Relaxed structures: amorphous Zn70Ge24In6 oxide

A learned potential made each cell by melting and quenching, and DFT then relaxed it at 0 K.

A cell of the glass, with its volume free (Ge11In2O56Zn31), relaxed in r2SCAN+rVV10:
100
Lattice="10.6924 0 0 0 10.6924 0 0 0 10.6924" pbc="T T T"
O 1.577 0.328 0.089
O 4.781 4.926 0.205
O 6.902 0.659 0.311
O 2 6.356 0.274
Ge 2.993 7.835 0.262
O 4.746 7.74 0.413
Zn 7.413 9.347 0.419
Ge 5.181 1.09 0.534
O 9.746 1.59 0.455
Zn 7.95 2.372 0.477
Ge 9.26 6.116 0.667
O 9.79 4.432 0.809
O 7.531 6.435 0.782
O 4.561 2.534 1.603
O 7.171 3.648 1.559
Ge 5.512 4.084 1.556
Zn 2.433 2.663 1.764
O 2.701 8.576 1.843
Zn 1.887 10.316 1.84
O 10.231 6.967 1.862
Ge 9.837 0.87 2.093
O 6.972 8.813 2.125
Zn 4.849 8.883 2.053
O 4.951 0.144 2.244
Zn 1.442 6.28 2.224
O 10.611 10.014 2.273
Zn 10.519 4.043 2.564
O 1.762 4.283 2.663
Zn 6.699 6.916 2.686
O 8.255 1.078 2.845
O 2.567 1.129 3.018
O 10.683 2.108 3.002
O 5.289 5.147 2.954
Zn 9.969 8.438 3.238
Zn 7.314 10.157 3.475
O 5.115 7.856 3.714
Ge 4.275 0.778 3.784
Zn 3.945 6.459 4.024
O 2.039 6.483 4.103
Zn 8.639 2.417 4.249
O 7.825 6.573 4.218
O 9.743 4.182 4.324
Zn 1.192 1.7 4.436
Zn 2.176 4.512 4.537
Zn 5.424 4.005 4.644
O 8.681 9.328 4.615
O 5.921 0.175 4.682
O 4.329 2.331 4.653
O 10.206 7.296 4.801
O 3.475 10.181 4.819
O 7.258 3.765 4.952
Ge 8.407 5.101 4.974
Zn 5.213 8.995 5.233
O 0.735 0.071 5.388
O 3.972 5.008 5.436
Ge 8.64 7.775 5.637
O 1.708 3.052 5.751
Zn 1.088 7.073 5.786
O 8.723 1.492 5.952
Ge 2.218 10.177 6.088
Zn 6.791 1.106 6.174
O 6.886 8.014 6.234
Zn 9.681 10.397 6.317
O 8.719 5.887 6.533
O 2.082 8.543 6.609
In 3.629 2.357 6.663
O 5.741 2.544 7.092
O 9.436 8.557 7.08
Zn 3.635 5.472 7.238
O 4.781 9.217 7.183
O 2.763 0.569 7.411
Zn 1.187 4.06 7.396
O 1.515 6.008 7.426
Zn 9.484 2.251 7.55
Ge 6.429 8.93 7.682
O 7.105 10.535 7.665
Zn 3.416 8.112 7.96
O 3.076 3.757 8.06
O 10.057 0.527 8.192
Zn 8.826 5.115 8.309
O 10.28 3.76 8.43
O 4.418 6.589 8.48
Ge 6.373 3.076 8.662
O 6.901 4.781 8.764
Zn 9.083 8.208 8.881
O 7.94 2.354 9.037
Zn 8.202 0.373 9.13
Zn 1.112 6.603 9.218
O 6.981 8.149 9.175
Zn 2.772 0.045 9.333
O 2.264 8.546 9.486
O 9.743 6.478 9.614
O 5.176 2.477 9.81
Zn 10.684 0.008 9.932
Zn 3.511 3.798 9.941
In 5.923 6.394 9.904
O 9.074 9.593 10.198
Zn 0.129 3.194 10.293
O 4.35 10.562 10.343
O 1.941 3.114 10.69

A cell of the glass, with its volume free (Ge10In4O57Zn31), relaxed in r2SCAN+rVV10:
102
Lattice="10.7798 0 0 0 10.7798 0 0 0 10.7798" pbc="T T T"
Zn 4.204 3.909 0.098
O 0.11 5.039 0.211
Ge 9.079 4.675 0.364
Zn 5.147 9.069 0.566
O 6.326 7.515 0.659
Ge 5.556 1.369 0.785
O 3.769 1.106 0.972
O 1.247 2.22 1.069
O 2.34 7.622 1.059
In 8.291 8.074 1.186
Zn 9.718 1.801 1.403
Zn 0.166 6.831 1.355
O 10.322 8.669 1.435
O 8.9 3.499 1.643
O 8.971 6.085 1.606
O 3.162 4.176 1.693
Zn 1.045 4.066 1.868
O 6.794 0.98 2.038
Ge 2.416 1.328 2.078
O 5.484 2.995 2.203
Zn 2.945 6.155 2.251
O 1.741 10.527 2.414
Zn 2.908 9.029 2.504
O 4.814 9.08 2.488
O 4.862 5.866 2.645
O 1.057 5.87 2.757
O 9.736 0.777 2.96
Zn 10.672 9.877 2.963
O 7.492 8.576 3.063
Ge 4.425 4.179 3.155
Zn 5.749 7.424 3.23
Zn 6.387 10.16 3.196
Zn 9.084 4.561 3.313
O 2.907 2.136 3.539
Ge 6.514 2.245 3.55
O 0.056 3.271 3.626
O 8.118 2.858 4.057
O 2.238 8.199 4.149
O 3.132 4.782 4.262
Zn 0.493 6.969 4.291
O 5.939 0.79 4.448
Ge 9.815 1.833 4.427
O 5.551 3.564 4.504
O 10.22 8.687 4.455
Zn 1.685 3.599 4.6
O 9.353 5.908 4.664
In 8.335 7.744 4.911
Zn 2.455 1.078 5.086
O 6.308 7.297 5.106
O 0.503 0.807 5.17
O 8.682 0.765 5.45
Ge 2.566 8.901 5.715
Zn 3.104 5.863 5.813
O 3.463 10.406 5.755
O 1.165 6.024 5.93
O 9.941 3.024 6.054
Zn 10.274 4.924 6.097
Zn 5.425 0.361 6.249
In 10.004 10.069 6.175
O 2.283 2.708 6.279
Zn 5.625 3.907 6.381
Zn 8.158 2.238 6.573
O 3.458 7.692 6.589
O 8.638 8.639 6.808
O 1.139 8.995 6.818
In 5.476 7.612 6.919
Zn 0.596 2.031 6.952
O 4.601 5.417 6.993
O 5.251 2.042 7.285
O 7.293 3.812 7.358
O 5.803 9.718 7.538
Zn 0.733 7.098 7.56
Zn 3.455 2.462 7.797
O 10.557 0.412 7.96
O 10.287 5.574 8.011
Zn 8.536 4.846 8.325
Zn 1.509 10.353 8.298
O 8.128 1.291 8.372
Zn 7.62 9.124 8.416
O 6.648 7.226 8.531
Zn 3.614 5.423 8.604
O 2.93 0.748 8.801
Zn 6.607 2.445 8.769
O 0.468 2.643 8.862
Zn 4.58 10.433 8.938
O 2.045 6.536 9.058
Ge 9.67 1.716 9.165
Zn 0.806 4.589 9.208
O 2.863 3.702 9.301
O 1.117 9.03 9.66
O 8.973 3.366 9.769
O 3.982 8.65 9.77
Zn 1.97 1.989 10.035
O 7.81 5.477 10.091
O 4.836 5.589 10.104
Ge 6.331 6.453 10.056
Ge 2.421 7.946 10.103
O 8.526 8.902 10.063
O 5.641 2.68 10.381
Zn 10.234 9.649 10.461
O 5.769 10.711 10.505
O 9.963 0.78 10.62

A cell of the glass, with its volume free (Ge11In2O56Zn31), relaxed in r2SCAN+rVV10:
100
Lattice="10.6951 0 0 0 10.6951 0 0 0 10.6951" pbc="T T T"
Zn 6.471 2.925 0.001
Zn 1.101 3.041 0.121
Ge 7.636 7.934 0.145
Zn 4.203 4.761 0.166
O 4.051 6.768 0.245
O 2.674 9.196 0.576
O 6.139 8.747 0.829
Ge 8.884 1.962 0.932
O 10.612 1.786 1.088
O 2.667 3.658 1.076
Zn 1.186 10.667 1.17
Zn 6.115 10.656 1.244
Ge 3.185 7.757 1.421
O 5.186 3.43 1.555
O 7.929 0.652 1.675
O 8.167 3.383 1.741
Zn 8.271 5.348 1.675
Zn 3.656 2.071 1.775
O 8.367 7.96 1.84
In 10.559 7.303 1.869
O 6.41 5.8 2.07
O 1.919 6.739 2.175
O 0.085 9.358 2.184
Zn 8.891 9.831 2.305
O 2.21 0.973 2.577
Zn 2.207 4.742 2.587
Zn 6.14 7.663 2.626
O 4.981 0.725 2.652
O 9.942 5.523 2.659
O 4.242 8.168 2.791
Ge 5.463 4.588 2.875
Zn 3.528 10.373 3.51
O 3.987 5.207 3.592
Zn 6.22 1.585 3.751
Zn 0.823 1.925 3.817
Zn 8.511 3.646 3.76
O 9.488 2.059 3.998
O 6.432 3.636 4.052
O 1.387 3.822 4.081
Zn 0.576 9.233 4.078
O 8.429 9.895 4.174
Zn 3.195 7.225 4.292
O 6.789 7.15 4.396
Zn 0.109 5.493 4.466
O 2.425 9.092 4.452
O 0.162 0.229 4.83
O 10.26 7.692 4.944
Zn 8.418 8.12 4.921
Ge 9.016 0.67 5.032
O 7.249 1.233 5.261
O 9.166 4.724 5.291
O 1.776 6.29 5.304
O 4.432 0.174 5.488
Zn 2.642 4.525 5.49
O 4.306 7.704 5.939
Zn 6.048 4.026 5.954
Ge 5.98 7.283 5.969
Zn 6.244 10.555 6.15
O 4.167 3.6 6.223
Zn 3.369 9.399 6.206
Zn 3.586 1.703 6.297
O 1.629 1.832 6.414
O 6.985 8.706 6.432
In 0.771 7.656 6.674
Zn 0.524 0.153 6.763
O 9.242 0.425 6.847
Ge 8.883 4.237 6.945
O 6.219 5.802 6.851
O 7.407 3.296 7.158
O 1.392 4.514 7.291
O 1.775 9.487 7.285
O 9.927 2.954 7.621
Ge 1 2.818 7.729
O 9.833 8.494 7.944
O 8.858 5.633 7.992
O 6.724 0.174 8.14
Zn 8.228 1.639 8.081
O 4.357 1.722 8.1
Zn 7.857 9.113 8.12
Zn 4.603 3.656 8.208
O 1.735 7.117 8.448
Ge 1.824 5.425 8.803
Zn 6.934 5.726 8.776
O 4.276 9.642 8.882
Ge 5.174 0.484 8.975
O 3.384 4.821 9.102
O 1.549 2.144 9.189
O 6.729 7.715 9.185
Zn 2.337 9.4 9.23
O 5.838 4.337 9.584
Ge 10.25 8.919 9.606
Zn 9.779 5.848 9.651
Zn 4.953 8.107 9.873
O 0.65 10.225 9.897
O 8.197 2.192 10.009
O 0.641 4.821 9.976
O 8.582 9.34 10.137
O 10.612 7.454 10.491
O 5.387 1.148 10.583
O 8.112 6.177 10.618

A cell of the glass, with its volume free (Ge11In2O56Zn31), relaxed in r2SCAN+rVV10:
100
Lattice="10.737 0 0 0 10.737 0 0 0 10.737" pbc="T T T"
O 10.539 7.251 0.108
O 3.605 8.088 0.208
Zn 0.952 8.852 0.303
Zn 3.111 0.752 0.429
O 5.612 5.263 0.474
O 10.23 10.232 0.71
Zn 5.338 3.406 0.814
O 2.64 5.337 0.996
Zn 0.803 5.853 0.956
Zn 8.742 7.371 0.965
O 3.678 2.53 1.327
Zn 6.65 0.597 1.594
Zn 4.415 8.976 1.562
Zn 8.584 2.506 1.835
O 8.125 5.589 1.75
O 6.581 2.523 1.994
O 3.173 10.537 2.108
Zn 6.231 5.647 2.35
O 1.17 8.804 2.293
Ge 9.522 10.103 2.295
O 8.641 8.577 2.449
O 8.382 0.657 2.521
O 5.711 9.974 2.495
O 1.38 1.475 2.817
Zn 3.248 5.366 2.808
O 0.053 5.956 2.784
Ge 2.892 2.468 2.888
Ge 1.595 10.383 3.035
Ge 9.188 5.336 3.141
O 9.419 3.563 3.226
O 5.767 7.346 3.217
O 2.08 3.912 3.428
O 4.962 4.519 3.408
Zn 7.019 8.906 3.486
Zn 1.031 7.411 3.661
O 10.561 10.396 3.724
Zn 0.387 3.004 3.804
O 3.012 7.084 3.77
Zn 6.02 2.638 3.855
Zn 4.581 0.051 3.96
O 3.875 1.916 4.236
O 8.303 6.035 4.464
Ge 4.552 7.496 4.502
O 2.473 10.129 4.57
O 6.206 0.909 4.947
O 4.926 9.117 5.06
O 8.039 9.411 5.206
O 10.71 7.242 5.301
O 6.817 3.742 5.434
Zn 5.005 4.522 5.385
Zn 8.78 7.657 5.518
Zn 9.579 10.683 5.453
O 0.931 2.476 5.63
O 4.785 6.404 5.882
Zn 2.854 2.271 6.014
O 9.049 1.74 6.119
Zn 7.106 2.098 6.305
Zn 7.839 5.147 6.251
Ge 2.021 9.932 6.26
In 6.344 10.022 6.336
O 9.872 4.573 6.446
O 1.881 5.291 6.365
Ge 0.323 5.996 6.499
O 0.298 9.955 6.55
Ge 10.311 2.825 6.667
O 4.281 3.304 6.784
O 2.797 8.539 6.964
O 2.656 0.63 7.101
Zn 3.052 6.509 7.132
O 7.788 6.928 7.071
Zn 5.861 6.87 7.587
O 6.491 0.916 7.707
O 0.077 6.916 7.979
O 5.863 8.916 8.03
O 6.119 4.876 8.164
Zn 0.04 8.901 8.228
O 10.65 2.493 8.365
Ge 4.747 3.802 8.416
O 4.154 6.864 8.619
O 9.098 9.737 8.644
Zn 7.663 8.519 8.725
Zn 1.649 0.774 8.756
In 3.702 8.89 8.971
O 8.778 4.559 9.233
Ge 5.837 0.854 9.319
O 3.385 4.369 9.292
Zn 9.6 6.348 9.329
O 1.59 9.555 9.325
O 5.462 2.592 9.615
O 4.296 0.081 9.696
Ge 9.92 3.346 9.795
Zn 7.042 5.315 9.899
O 7.831 7.116 10.01
Zn 9.014 0.249 10.075
O 1.75 1.721 10.317
O 6.998 0.224 10.456
Zn 3.915 6.143 10.471
O 9.083 2.128 10.716
Zn 2.261 3.56 10.65
O 0.385 4.218 10.67

A cell of the glass, with its volume free (Ge10In4O57Zn31), relaxed in r2SCAN+rVV10:
102
Lattice="10.7728 0 0 0 10.7728 0 0 0 10.7728" pbc="T T T"
Zn 3.326 1.028 0.228
O 2.916 3.076 0.233
Ge 2.708 8.353 0.171
O 3.772 9.744 0.239
O 8.584 0.975 0.274
Zn 5.039 3.242 0.394
O 10.359 6.319 0.498
Zn 5.481 6.768 0.595
In 6.585 0.483 0.685
O 0.044 2.883 0.997
O 8.067 3.636 1.048
Ge 9.223 2.244 1.318
O 5.742 4.823 1.306
O 5.001 1.521 1.389
Zn 9.569 7.828 1.618
O 7.836 6.523 1.836
O 1.924 8.426 1.754
O 2.43 5.139 1.875
O 2.303 1.074 1.962
Zn 4.625 9.209 2.07
O 6.561 9.854 2.247
In 1.778 3.088 2.35
Ge 7.428 4.836 2.342
O 5.066 7.344 2.346
Zn 1.752 6.734 2.691
Zn 2.036 10.127 2.747
O 8.871 1.572 2.895
In 4.326 5.238 3.013
Zn 6.876 7.925 3.006
Zn 4.15 1.323 3.111
O 9.023 8.968 3.16
Zn 8.059 10.644 3.334
O 8.885 4.485 3.36
O 10.762 7.246 3.361
O 3.839 10.126 3.55
O 3.612 3.243 3.562
O 6.279 4.914 3.778
O 0.534 10.296 3.953
O 0.53 2.825 4.132
O 3.144 6.531 4.157
Zn 9.333 2.806 4.338
Ge 10.502 8.772 4.29
Zn 9.801 5.794 4.368
Zn 5.349 9.973 4.776
O 5.195 1.188 4.878
O 6.382 8.299 4.889
Zn 0.878 1.053 5.041
O 7.563 0.175 5.192
O 0.591 5.635 5.449
O 1.614 8.235 5.355
Zn 3.828 2.816 5.478
O 7.843 2.862 5.593
Ge 2.18 6.329 5.604
Zn 1.186 3.703 5.801
In 6.78 4.681 5.775
Ge 6.599 1.602 5.899
O 8.462 5.955 5.891
O 9.711 8.751 5.861
Zn 8.001 7.846 5.966
O 2.262 1.847 6.151
O 2.887 4.674 6.171
O 10.179 1.123 6.409
Zn 8.865 10.441 6.505
O 5.465 3.115 6.586
Zn 5.413 7.789 6.565
Ge 2.506 8.797 6.781
O 4.214 9.376 6.792
O 5.52 5.93 6.918
O 10.543 3.863 7.14
O 2.808 7.058 7.205
O 6.461 0.835 7.497
Zn 9.519 5.47 7.486
O 7.063 8.287 7.621
Ge 10.24 2.268 7.745
O 1.519 9.878 7.712
Zn 3.757 5.225 7.753
Zn 2.247 0.996 7.886
O 10.364 7.002 8.348
Zn 5.061 10.472 8.312
Zn 10.643 9.01 8.448
O 8.94 9.928 8.411
Zn 5.085 2.582 8.458
O 8.761 2.394 8.61
Zn 6.245 5.784 8.722
O 0.763 1.824 8.861
Zn 7.861 0.776 8.974
O 3.833 1.072 8.976
O 8.131 5.208 9.001
O 4.69 4.542 9.265
Ge 7.611 8.72 9.269
O 1.457 5.093 9.51
O 6.489 10.075 9.699
Zn 7.753 3.533 9.81
Ge 0.494 6.533 9.787
O 1.318 8.158 9.846
O 6.586 7.252 9.935
O 6.311 2.278 9.955
Zn 1.119 3.204 10.134
O 8.85 8.378 10.504
Zn 8.434 6.37 10.571
O 3.651 6.927 10.57
Zn 3.081 5.056 10.696

A cell of the glass, with its volume free (Ge11In2O56Zn31), relaxed in r2SCAN+rVV10:
100
Lattice="10.7816 0 0 0 10.7816 0 0 0 10.7816" pbc="T T T"
O 1.537 7.177 0.052
Zn 5.681 7.756 0.346
O 7.267 4.873 0.359
Ge 10.644 6.963 0.531
O 2.289 10.099 0.476
O 5.264 9.688 0.562
O 6.849 1.494 0.69
Zn 4.61 2.652 0.673
O 10.681 1.137 0.864
O 10.137 8.677 0.881
In 1.29 2.815 1.144
Zn 8.793 1.136 1.209
O 1.996 4.796 1.169
Ge 8.398 9.098 1.217
Zn 0.602 10.193 1.468
O 3.052 1.823 1.599
O 7.311 7.834 1.695
O 10.175 6.036 1.894
Zn 6.545 4.961 2.042
In 3.669 10.281 2.027
O 5.492 3.298 2.333
O 8.646 10.34 2.429
O 8.478 2.598 2.493
O 3.839 8.267 2.663
Zn 6.627 1.766 2.864
O 0.515 3.163 3.122
O 1.615 10.455 3.113
Zn 3.943 2.367 3.228
O 4.885 0.636 3.262
Zn 0.588 6.108 3.281
O 6.071 5.983 3.503
Ge 9.705 2.675 3.725
Zn 7.048 7.627 3.66
O 1.107 7.77 4.167
Ge 4.218 8.065 4.346
Zn 8.667 10.464 4.365
Ge 1.458 9.436 4.503
O 9.95 1.167 4.608
Zn 4.87 4.951 4.571
O 8.622 8.485 4.573
O 7.186 1.019 4.676
Zn 1.607 3.482 4.745
O 3.573 3.471 4.702
O 5.781 8.802 4.673
O 9.047 3.818 4.918
O 0.992 5.273 4.959
Zn 5.594 10.712 4.951
O 3.79 6.562 5.174
O 3.13 9.301 5.211
Zn 7.562 2.615 5.661
Zn 1.884 6.81 5.755
O 6.235 4.039 5.901
Zn 10.088 5.068 5.89
O 0.516 9.968 5.871
Zn 3.47 2.177 6.171
O 7.133 6.803 6.244
Ge 8.607 7.854 6.211
Zn 0.038 1.078 6.374
O 1.505 2.358 6.378
O 4.631 0.702 6.5
O 9.931 6.825 6.669
Ge 6.705 5.304 6.999
Zn 3.703 9.855 7.097
O 8.671 2.075 7.208
O 8.158 9.154 7.266
O 1.691 7.543 7.541
O 4.705 8.379 7.642
O 10.654 4.259 7.728
Zn 0.9 9.394 7.707
O 3.693 3.065 7.921
O 5.217 5.559 7.981
Zn 5.372 1.437 8.13
O 8.072 4.906 8.081
Zn 3.608 6.932 8.116
Zn 8.492 0.068 8.18
O 10.418 0.137 8.21
Zn 1.709 3.428 8.192
Ge 9.144 3.451 8.203
Zn 6.466 8.638 8.18
Zn 0.405 6.272 8.345
O 2.505 10.029 8.62
O 6.602 0.019 8.709
O 6.248 3.079 8.832
Ge 4.785 4.059 8.844
O 2.277 5.337 8.916
Zn 10.668 1.274 9.703
O 6.917 7.599 9.68
O 1.556 2.304 9.806
O 9.219 2.778 9.813
O 9.915 6.433 9.812
Zn 2.76 0.733 9.904
Zn 7.999 6.116 9.925
O 4.672 1.184 10.06
Zn 2.761 8.649 10.101
O 3.948 7.043 10.355
Ge 6.221 0.108 10.485
Zn 7.365 3.131 10.518
O 4.219 4.358 10.477
Ge 2.757 5.672 10.636
O 8.014 10.156 10.642
